Relaxed structures from a DFT study of vanadium on Se's site in free-standing monolayer 2H-WSe2

They can include metastable forms and reference structures, such as a clean host or a free molecule. Learned potentials proposed many of the starting structures, and made any amorphous part.

A slab (Se71VW36, net moment 1 μB), relaxed in HSE06:
108
Lattice="19.7233 0 0 -9.8616 17.0809 0 0 0 19" pbc="T T F"
Se 0.007 1.893 7.681
Se 3.328 1.882 7.796
Se 16.433 1.896 7.832
Se -1.644 4.748 7.831
Se 1.647 4.787 7.798
Se -8.185 16.105 7.797
Se 8.184 16.108 7.8
Se 6.582 1.904 7.897
Se 9.868 1.901 7.915
Se 13.156 1.904 7.902
Se 4.942 4.744 7.882
Se 8.227 4.743 7.914
Se 11.511 4.743 7.919
Se 14.795 4.743 7.899
Se -3.289 7.583 7.901
Se -0.002 7.613 7.87
Se 3.297 7.596 7.886
Se 6.583 7.589 7.909
Se 9.869 7.587 7.92
Se 13.153 7.587 7.919
Se -4.931 10.431 7.915
Se -1.646 10.441 7.901
Se 1.647 10.444 7.895
Se 4.937 10.435 7.903
Se 8.224 10.432 7.909
Se 11.511 10.431 7.914
Se -6.576 13.275 7.897
Se -3.282 13.277 7.902
Se 0.001 13.285 7.903
Se 3.285 13.28 7.896
Se 6.576 13.275 7.886
Se 9.868 13.276 7.883
Se -4.904 16.116 7.869
Se -1.634 16.132 7.902
Se 1.64 16.133 7.902
Se 4.911 16.123 7.871
W 0.01 0.047 9.379
W -1.556 2.797 9.44
W 1.609 2.816 9.377
W 3.281 0.003 9.481
W 16.446 0.004 9.491
W 4.902 2.842 9.53
W 14.828 2.842 9.545
W -3.265 5.666 9.544
W 0.001 5.683 9.489
W 3.278 5.675 9.521
W 1.646 8.535 9.544
W 4.936 14.235 9.545
W -8.228 14.261 9.531
W 8.229 14.251 9.522
W 6.572 0.001 9.551
W 9.865 0 9.569
W 13.156 -0.001 9.554
W 8.216 2.845 9.573
W 11.518 2.844 9.576
W 6.572 5.687 9.565
W 9.867 5.69 9.581
W 13.161 5.686 9.576
W -4.922 8.531 9.575
W -1.639 8.535 9.553
W 4.931 8.535 9.563
W 8.222 8.538 9.575
W 11.511 8.538 9.581
W -6.574 11.39 9.572
W -3.285 11.385 9.569
W 0.002 11.384 9.562
W 3.29 11.385 9.561
W 6.579 11.39 9.563
W 9.866 11.392 9.565
W -4.933 14.235 9.551
W -1.643 14.234 9.564
W 1.647 14.234 9.562
Se 1.594 4.662 11.131
Se 8.265 16.216 11.133
Se 3.172 1.88 11.153
Se 6.54 1.899 11.211
Se 9.865 1.895 11.233
Se 13.188 1.893 11.218
Se 16.549 1.881 11.163
Se -1.573 4.657 11.163
Se 4.904 4.731 11.201
Se 8.211 4.74 11.235
Se 11.517 4.738 11.24
Se 14.826 4.726 11.219
Se -3.264 7.56 11.218
Se 0.007 7.559 11.188
Se 3.275 7.562 11.203
Se 6.569 7.585 11.229
Se 9.864 7.59 11.241
Se 13.161 7.584 11.24
Se -4.927 10.437 11.233
Se -1.638 10.428 11.223
Se 1.647 10.427 11.217
Se 4.933 10.437 11.223
Se 8.221 10.446 11.229
Se 11.506 10.446 11.235
Se -6.592 13.314 11.211
Se -3.293 13.29 11.223
Se 0.003 13.283 11.223
Se 3.299 13.288 11.218
Se 6.594 13.31 11.204
Se 9.861 13.315 11.202
Se -4.959 16.148 11.187
Se -1.651 16.135 11.223
Se 1.655 16.132 11.224
Se 4.962 16.143 11.189
Se -8.259 16.239 11.153
V 0.18 1.8 11.319

A slab (Se71VW36, charge -1, net moment 2 μB), relaxed in HSE06:
108
Lattice="19.7233 0 0 -9.8616 17.0809 0 0 0 19" pbc="T T F"
Se -0.008 1.899 7.705
Se 3.325 1.876 7.766
Se 6.582 1.9 7.847
Se 13.141 1.901 7.847
Se 16.405 1.889 7.773
Se 4.927 4.747 7.847
Se -1.656 4.789 7.764
Se 1.638 4.778 7.772
Se 14.782 4.752 7.839
Se -3.296 7.603 7.845
Se -0.001 7.618 7.829
Se -6.571 13.277 7.846
Se 9.859 13.283 7.847
Se -8.185 16.105 7.766
Se -4.904 16.116 7.824
Se 4.921 16.127 7.839
Se 8.199 16.122 7.78
Se 9.861 1.901 7.864
Se 8.214 4.747 7.868
Se 11.498 4.748 7.865
Se 3.29 7.591 7.856
Se 6.571 7.593 7.872
Se 9.856 7.594 7.874
Se 13.143 7.597 7.864
Se -4.933 10.44 7.862
Se -1.643 10.447 7.854
Se 1.649 10.446 7.86
Se 4.932 10.439 7.873
Se 8.214 10.439 7.871
Se 11.502 10.439 7.866
Se -3.278 13.28 7.852
Se 0.005 13.286 7.861
Se 3.288 13.284 7.861
Se 6.576 13.284 7.857
Se -1.632 16.13 7.854
Se 1.643 16.132 7.858
W 0.028 0.023 9.381
W 1.619 2.821 9.367
W -1.629 2.862 9.376
W -0.016 5.694 9.45
W -6.573 17.072 9.445
W 6.577 -0.002 9.503
W 9.864 0 9.521
W 13.152 0.004 9.509
W 16.448 0.016 9.459
W 4.914 2.838 9.486
W 8.213 2.845 9.523
W 11.509 2.847 9.522
W 14.805 2.847 9.484
W -3.28 5.689 9.483
W 3.263 5.674 9.493
W 6.564 5.69 9.524
W 9.857 5.694 9.531
W 13.149 5.695 9.517
W -4.93 8.541 9.52
W -1.645 8.544 9.504
W 1.64 8.54 9.51
W 4.923 8.537 9.53
W 8.213 8.543 9.535
W 11.503 8.544 9.53
W -6.575 11.393 9.521
W -3.285 11.389 9.519
W 0.001 11.388 9.52
W 3.287 11.39 9.527
W 6.575 11.396 9.53
W 9.861 11.395 9.523
W -4.926 14.232 9.502
W -1.641 14.235 9.518
W 1.647 14.237 9.522
W 4.934 14.239 9.514
W -8.217 14.25 9.487
W 8.226 14.259 9.494
Se 3.201 1.879 11.104
Se 16.522 1.911 11.11
Se -1.606 4.681 11.115
Se 1.569 4.657 11.112
Se -0.006 7.565 11.147
Se -4.95 16.142 11.142
Se -8.244 16.206 11.116
Se 8.274 16.226 11.117
Se 6.546 1.895 11.165
Se 9.862 1.898 11.182
Se 13.177 1.903 11.167
Se 4.9 4.725 11.161
Se 8.207 4.74 11.186
Se 11.511 4.743 11.184
Se 14.812 4.736 11.154
Se -3.276 7.571 11.164
Se 3.266 7.562 11.171
Se 6.564 7.585 11.19
Se 9.86 7.593 11.192
Se 13.154 7.589 11.184
Se -4.93 10.441 11.181
Se -1.643 10.432 11.177
Se 1.641 10.431 11.181
Se 4.929 10.44 11.189
Se 8.219 10.449 11.19
Se 11.505 10.449 11.186
Se -6.584 13.31 11.165
Se -3.291 13.29 11.176
Se 0.001 13.287 11.181
Se 3.295 13.294 11.183
Se 6.593 13.317 11.174
Se 9.866 13.316 11.161
Se -1.649 16.135 11.176
Se 1.654 16.138 11.18
Se 4.961 16.155 11.15
V 0.057 1.941 11.295

A slab (Se71VW36, charge +1, net moment 2 μB), relaxed in rev-vdW-DF2:
108
Lattice="19.8263 0 0 -9.9132 17.1701 0 0 0 19" pbc="T T F"
Se 0.009 1.903 7.668
Se 3.338 1.893 7.809
Se 1.655 4.824 7.792
Se -8.232 16.195 7.81
Se 8.216 16.187 7.792
Se 6.611 1.921 7.907
Se 9.917 1.916 7.923
Se 13.224 1.917 7.908
Se 16.542 1.929 7.855
Se -1.661 4.742 7.855
Se 4.967 4.773 7.888
Se 8.268 4.772 7.922
Se 11.569 4.771 7.926
Se 14.869 4.77 7.908
Se -3.309 7.621 7.908
Se -0.009 7.649 7.882
Se 3.312 7.639 7.897
Se 6.615 7.632 7.917
Se 9.918 7.629 7.928
Se 13.218 7.628 7.926
Se -4.961 10.486 7.923
Se -1.66 10.495 7.91
Se 1.651 10.499 7.903
Se 4.959 10.491 7.913
Se 8.263 10.487 7.917
Se 11.567 10.486 7.922
Se -6.62 13.346 7.907
Se -3.307 13.349 7.912
Se 6.606 13.344 7.897
Se 9.916 13.344 7.888
Se -0.004 13.357 7.911
Se 3.298 13.352 7.903
Se -4.931 16.202 7.875
Se -1.648 16.221 7.911
Se 1.646 16.222 7.91
Se 4.936 16.215 7.882
W -0.018 0.053 9.394
W 1.598 2.851 9.393
W 3.302 0.002 9.511
W 16.547 0.012 9.517
W -1.522 2.786 9.49
W 0.002 5.696 9.517
W 6.597 0.006 9.58
W 9.913 0.005 9.598
W 13.223 0.007 9.582
W 4.92 2.867 9.558
W 8.257 2.864 9.602
W 11.577 2.862 9.604
W 14.903 2.857 9.575
W -3.284 5.697 9.575
W 3.29 5.7 9.55
W 6.604 5.721 9.595
W 9.916 5.722 9.61
W 13.226 5.718 9.605
W -4.951 8.575 9.604
W -1.655 8.577 9.582
W 1.65 8.58 9.573
W 4.955 8.581 9.593
W 8.263 8.584 9.605
W 11.568 8.584 9.61
W -3.308 11.445 9.598
W -0.002 11.445 9.59
W 3.304 11.447 9.589
W 13.213 11.45 9.602
W 6.612 11.45 9.593
W 9.913 11.453 9.595
W -4.968 14.316 9.581
W -1.658 14.312 9.592
W 1.653 14.312 9.59
W 4.959 14.313 9.573
W 8.275 14.333 9.55
W 11.542 14.339 9.559
Se 3.187 1.888 11.218
Se 16.641 1.898 11.207
Se -1.584 4.672 11.207
Se 1.595 4.683 11.187
Se 0.001 7.591 11.234
Se -4.983 16.232 11.243
Se 4.992 16.236 11.234
Se -8.303 16.329 11.219
Se 8.307 16.309 11.187
V 0.508 1.617 11.332
Se 6.57 1.916 11.258
Se 9.915 1.909 11.282
Se 13.254 1.907 11.27
Se 4.928 4.762 11.253
Se 8.252 4.769 11.285
Se 11.575 4.766 11.289
Se 14.9 4.752 11.269
Se -3.285 7.6 11.27
Se 3.287 7.601 11.251
Se 6.601 7.628 11.28
Se 9.913 7.631 11.292
Se 13.226 7.625 11.29
Se -4.957 10.491 11.282
Se -1.651 10.483 11.271
Se 1.651 10.482 11.266
Se 4.955 10.494 11.273
Se 8.26 10.501 11.28
Se 11.562 10.501 11.285
Se -6.635 13.385 11.259
Se -3.317 13.362 11.271
Se -0.001 13.355 11.271
Se 3.313 13.361 11.266
Se 6.626 13.385 11.251
Se 9.905 13.384 11.253
Se -1.664 16.224 11.271
Se 1.662 16.22 11.271

A slab (Se71VW36, net moment 1 μB), relaxed in rev-vdW-DF2:
108
Lattice="19.8263 0 0 -9.9132 17.1701 0 0 0 19" pbc="T T F"
Se 0 1.906 7.681
Se 3.338 1.886 7.842
Se 16.488 1.886 7.841
Se -1.655 4.805 7.831
Se 1.656 4.805 7.831
Se 6.617 1.91 7.927
Se 9.913 1.911 7.946
Se 13.209 1.91 7.927
Se 4.961 4.772 7.917
Se 8.263 4.772 7.948
Se 11.563 4.772 7.949
Se 14.866 4.772 7.917
Se -3.313 7.634 7.928
Se 3.313 7.634 7.927
Se 0 7.668 7.892
Se -1.657 10.503 7.935
Se 1.657 10.503 7.934
Se 4.963 10.494 7.95
Se -3.303 13.349 7.939
Se 3.302 13.349 7.939
Se -6.614 13.352 7.938
Se 0 13.356 7.941
Se 6.614 13.351 7.937
Se 9.914 13.353 7.933
Se -8.248 16.207 7.861
Se -4.935 16.199 7.908
Se -1.646 16.215 7.937
Se 1.645 16.215 7.937
Se 4.934 16.199 7.907
Se 8.247 16.206 7.86
Se 6.612 7.634 7.95
Se 9.913 7.634 7.958
Se 13.214 7.634 7.951
Se -4.963 10.494 7.95
Se 8.263 10.494 7.956
Se 11.564 10.494 7.956
W -1.575 2.826 9.438
W 1.575 2.826 9.438
W 3.3 0.001 9.545
W 16.527 -0.001 9.544
W -0.001 0.103 9.483
W 0.001 5.727 9.527
W 6.605 0.001 9.605
W 9.913 0.001 9.623
W 13.221 0.001 9.605
W 4.932 2.857 9.578
W 8.255 2.86 9.624
W 11.572 2.86 9.624
W 14.894 2.856 9.579
W -3.282 5.699 9.579
W 3.283 5.7 9.578
W 6.6 5.719 9.621
W 9.913 5.723 9.635
W 13.226 5.719 9.622
W -4.952 8.58 9.627
W -1.65 8.582 9.6
W 1.65 8.582 9.599
W 4.952 8.58 9.626
W 8.26 8.586 9.638
W 11.567 8.586 9.638
W -3.305 11.447 9.625
W 0 11.445 9.618
W 3.305 11.447 9.624
W -6.612 11.455 9.633
W 6.612 11.455 9.632
W 9.913 11.457 9.632
W -8.272 14.338 9.596
W -4.959 14.311 9.611
W -1.654 14.309 9.621
W 1.654 14.309 9.621
W 4.959 14.311 9.611
W 8.272 14.337 9.596
Se 3.192 1.902 11.207
Se 16.634 1.9 11.207
Se -1.573 4.675 11.213
Se 1.574 4.675 11.212
Se -8.307 16.321 11.233
Se 8.306 16.318 11.232
Se 6.572 1.909 11.284
Se 9.913 1.908 11.304
Se 13.254 1.909 11.284
V 0 2.019 11.27
Se 4.922 4.751 11.274
Se 8.25 4.765 11.308
Se 11.576 4.765 11.308
Se 14.904 4.75 11.275
Se -3.283 7.596 11.281
Se 0 7.6 11.258
Se 3.283 7.597 11.281
Se 6.598 7.623 11.309
Se 9.913 7.63 11.319
Se 13.228 7.623 11.31
Se -4.955 10.492 11.308
Se -1.65 10.481 11.296
Se 1.65 10.481 11.295
Se 4.955 10.492 11.307
Se 8.261 10.502 11.315
Se 11.565 10.502 11.316
Se -6.626 13.387 11.294
Se -3.311 13.36 11.301
Se 0 13.354 11.3
Se 3.311 13.36 11.301
Se 6.626 13.387 11.294
Se 9.913 13.39 11.291
Se -4.983 16.234 11.268
Se -1.661 16.221 11.298
Se 1.661 16.221 11.298
Se 4.983 16.233 11.267

A slab (Se71VW36, charge -1, net moment 2 μB), relaxed in rev-vdW-DF2:
108
Lattice="19.8263 0 0 -9.9132 17.1701 0 0 0 19" pbc="T T F"
Se -0.01 1.902 7.717
Se 3.332 1.878 7.822
Se 16.508 1.903 7.832
Se -1.664 4.808 7.822
Se 1.64 4.808 7.822
Se -8.233 16.187 7.822
Se 8.25 16.207 7.832
Se 6.609 1.908 7.906
Se 9.913 1.909 7.921
Se 13.217 1.91 7.903
Se 4.946 4.763 7.901
Se 8.253 4.766 7.924
Se 11.559 4.768 7.92
Se 14.862 4.773 7.892
Se -3.311 7.643 7.897
Se 3.305 7.632 7.908
Se 6.602 7.627 7.925
Se 9.907 7.628 7.927
Se 13.213 7.632 7.917
Se -0.003 7.668 7.874
Se -4.956 10.493 7.916
Se -1.652 10.505 7.908
Se 1.657 10.503 7.911
Se 4.957 10.492 7.922
Se 8.256 10.488 7.921
Se 11.564 10.488 7.917
Se -6.602 13.342 7.896
Se -3.294 13.348 7.907
Se 9.912 13.346 7.893
Se 0.006 13.357 7.915
Se 3.307 13.355 7.913
Se 6.61 13.353 7.905
Se -4.926 16.195 7.873
Se -1.641 16.215 7.91
Se 1.654 16.217 7.912
Se 4.953 16.214 7.891
W 1.587 2.824 9.437
W 0.03 0.049 9.461
W 16.541 0.011 9.533
W -1.595 2.863 9.461
W -0.017 5.738 9.519
W -6.604 17.148 9.518
W 9.917 -0.001 9.597
W 13.227 0.003 9.583
W 4.924 2.845 9.561
W 8.252 2.856 9.6
W 11.572 2.858 9.598
W 14.893 2.86 9.559
W -3.297 5.72 9.555
W 3.274 5.703 9.562
W 6.592 5.714 9.598
W 9.907 5.719 9.605
W 13.22 5.721 9.59
W -4.954 8.583 9.593
W -1.653 8.591 9.577
W 1.646 8.587 9.58
W 4.947 8.58 9.601
W 8.254 8.582 9.605
W 11.563 8.584 9.602
W -6.609 11.45 9.593
W -3.301 11.448 9.594
W 0.002 11.449 9.594
W 9.912 11.45 9.591
W 3.306 11.451 9.598
W 6.609 11.454 9.599
W -8.26 14.316 9.555
W -4.952 14.305 9.576
W -1.649 14.308 9.593
W 1.658 14.312 9.595
W 4.964 14.315 9.584
W 8.272 14.33 9.56
W -3.305 17.164 9.579
Se 3.182 1.875 11.193
Se 16.632 1.919 11.207
Se -1.609 4.709 11.205
Se 1.563 4.678 11.193
Se 14.894 4.759 11.249
Se -0.006 7.611 11.241
Se 9.917 13.381 11.249
Se -4.976 16.221 11.24
Se 4.993 16.238 11.245
Se -8.291 16.284 11.205
Se 8.325 16.307 11.207
Se 6.57 1.901 11.26
Se 9.914 1.906 11.277
Se 13.255 1.911 11.261
V 0.078 1.952 11.271
Se 4.914 4.744 11.253
Se 8.246 4.762 11.28
Se 11.572 4.765 11.277
Se -3.292 7.61 11.257
Se 3.28 7.6 11.261
Se 6.595 7.621 11.281
Se 9.91 7.629 11.283
Se 13.223 7.626 11.275
Se -4.956 10.493 11.273
Se -1.651 10.488 11.271
Se 1.652 10.487 11.272
Se 4.956 10.494 11.279
Se 8.261 10.5 11.278
Se 11.564 10.5 11.276
Se -6.62 13.376 11.257
Se -3.308 13.358 11.27
Se 0.004 13.357 11.274
Se 3.316 13.364 11.274
Se 6.63 13.385 11.262
Se -1.657 16.219 11.271
Se 1.666 16.222 11.273
